Relaxed surfaces of BaIn2 (Imma)

Miller indices refer to the conventional cell with roughly a = 5.3 Å, b = 8.6 Å, c = 8.6 Å. A slab's termination, or an adsorbate's site, needn't be the most stable one. Unless it was free, the lattice is the bulk crystal's, which may come from another functional.

A (011) slab with O added as an adsorbate (4 Ba, 8 In and 1 O atoms), relaxed in RPBE with the first 8 atoms held:
13
Lattice="5.417 0 0 2.7085 6.2265 0 0 0 25.6947" pbc="T T F"
Ba 5.417 1.258 6.593
In 2.709 3.673 6.754
In 5.417 4.845 7.802
In 2.709 1.424 9.09
In 5.417 2.618 10.115
Ba 2.709 5.044 10.329
Ba 2.709 1.261 12.865
In 5.417 3.686 13.08
In 2.71 4.987 14.119
In 5.413 1.516 15.318
O 2.729 4.392 16.327
Ba 5.419 4.887 16.645
In 2.705 2.237 16.709

A (011) slab with O added as an adsorbate (4 Ba, 8 In and 1 O atoms), relaxed in RPBE with the first 8 atoms held:
13
Lattice="5.417 0 0 2.7085 6.2265 0 0 0 25.6947" pbc="T T F"
Ba 5.417 1.258 6.593
In 2.709 3.673 6.754
In 5.417 4.845 7.802
In 2.709 1.424 9.09
In 5.417 2.618 10.115
Ba 2.709 5.044 10.329
Ba 2.709 1.261 12.865
In 5.417 3.686 13.08
In 2.691 4.888 14.049
In 5.492 1.511 15.324
O 2.299 1.073 15.37
In 2.94 2.833 16.605
Ba 5.536 5.285 16.59

A (011) slab (4 Ba and 8 In atoms), relaxed in RPBE with the first 8 atoms held:
12
Lattice="5.417 0 0 2.7085 6.2265 0 0 0 25.6947" pbc="T T F"
Ba 5.417 1.258 6.593
In 2.709 3.673 6.754
In 5.417 4.845 7.802
In 2.709 1.424 9.09
In 5.417 2.618 10.115
Ba 2.709 5.044 10.329
Ba 2.709 1.261 12.865
In 5.417 3.686 13.08
In 2.708 4.89 14.085
In 5.417 1.457 15.396
In 2.709 2.656 16.42
Ba 5.417 5.049 16.594
